Relaxed crystal structures

BaZnOTe (P63mc), relaxed in r2SCAN+rVV10:
{"group": "P6_3mc", "cell": {"a": 4.302, "c": 12.691}, "sites": [["Ba", "2b", "1/3", "2/3", 0], ["Zn", "2a", 0, 0, 0.2037], ["O", "2a", 0, 0, 0.0549], ["Te", "2b", "1/3", "2/3", 0.285]]}

BaZnOTe (Cmcm), relaxed in r2SCAN+rVV10:
{"group": "Cmcm", "cell": {"a": 4.242, "b": 13.953, "c": 6.257}, "sites": [["Ba", "4c", 0, 0.4089, 0.25], ["Zn", "4c", 0, 0.0881, 0.25], ["O", "4a", 0, 0, 0], ["Te", "4c", 0, 0.6957, 0.25]]}
